Relaxed structures: Fm-3m Ag(111) on Fm-3m La(111)

7 cells of Ag(111) on 4 of La(111), with [3-1-2] along [10-1]; the film is strained by −2.7% and −2.7% in the plane and +2.3% along its normal. The learned potential PET-MAD placed the film on the substrate, for up to three pairs of terminations. DFT then relaxed up to 6 Å on each side of the interface, with the rest of the substrate held and the rest of the film rigid, and the same atoms of each slab alone.

The interface (Ag35La16), relaxed in r2SCAN+rVV10:
51
Lattice="7.4313 0 0 -3.7156 6.4357 0 0 0 34.56" pbc="T T F"
La 1.861 3.208 6.816
La 5.577 3.208 6.816
La 0.003 6.426 6.816
La 3.719 6.426 6.816
La 1.864 1.062 9.61
La 5.58 1.062 9.61
La 0.007 4.279 9.61
La 3.722 4.279 9.61
La -1.594 3.035 12.737
La 2.123 2.999 12.71
La -3.449 6.248 12.716
La 0.259 6.23 12.721
La 0.243 1.995 15.578
La 3.986 2.009 15.571
La -1.599 5.238 15.592
La 2.14 5.181 15.574
Ag 4.106 3.672 18.308
Ag -2.849 6.415 18.346
Ag 3.516 0.789 18.406
Ag 6.153 1.773 18.358
Ag 1.509 2.715 18.379
Ag -0.638 4.471 18.43
Ag 1.956 5.482 18.572
Ag 1.96 1.151 20.833
Ag 4.614 2.076 20.815
Ag -0.157 2.984 20.839
Ag -2.287 4.831 20.813
Ag 6.75 0.247 20.874
Ag 2.503 3.901 20.866
Ag 0.358 5.75 20.891
Ag 5.154 0.527 23.253
Ag 0.377 1.446 23.253
Ag 3.031 2.366 23.253
Ag -1.746 3.285 23.253
Ag 0.908 4.205 23.253
Ag 3.562 5.124 23.253
Ag -1.215 6.043 23.253
Ag 3.567 0.832 25.655
Ag 6.221 1.752 25.655
Ag 1.444 2.671 25.655
Ag 4.098 3.591 25.655
Ag -0.679 4.51 25.655
Ag 1.975 5.429 25.655
Ag -2.803 6.349 25.655
Ag 6.75 0.221 28.073
Ag 1.973 1.14 28.073
Ag 4.627 2.06 28.073
Ag -0.151 2.979 28.073
Ag 2.503 3.898 28.073
Ag -2.274 4.818 28.073
Ag 0.38 5.737 28.073

The strained slab of Fm-3m Ag(111) alone (Ag35), relaxed in r2SCAN+rVV10:
35
Lattice="7.4313 0 0 -3.7156 6.4357 0 0 0 23.04" pbc="T T F"
Ag 0.937 0.648 6.699
Ag 3.591 1.568 6.699
Ag -1.186 2.487 6.699
Ag 1.468 3.407 6.699
Ag 4.122 4.326 6.699
Ag -0.655 5.245 6.699
Ag 1.999 6.165 6.699
Ag 4.122 0.037 9.123
Ag 6.776 0.956 9.123
Ag 1.999 1.875 9.123
Ag 4.653 2.795 9.123
Ag -0.124 3.714 9.123
Ag 2.53 4.633 9.123
Ag -2.248 5.553 9.123
Ag 2.528 0.345 11.521
Ag 5.182 1.264 11.521
Ag 0.404 2.184 11.521
Ag 3.058 3.103 11.521
Ag -1.719 4.022 11.521
Ag 0.935 4.942 11.521
Ag 3.589 5.861 11.521
Ag 0.94 0.65 13.923
Ag 3.594 1.57 13.923
Ag -1.183 2.489 13.923
Ag 1.471 3.408 13.923
Ag 4.125 4.328 13.923
Ag -0.652 5.247 13.923
Ag 2.002 6.167 13.923
Ag 4.123 0.039 16.341
Ag 6.777 0.958 16.341
Ag 2 1.877 16.341
Ag 4.654 2.797 16.341
Ag -0.123 3.716 16.341
Ag 2.531 4.636 16.341
Ag -2.247 5.555 16.341
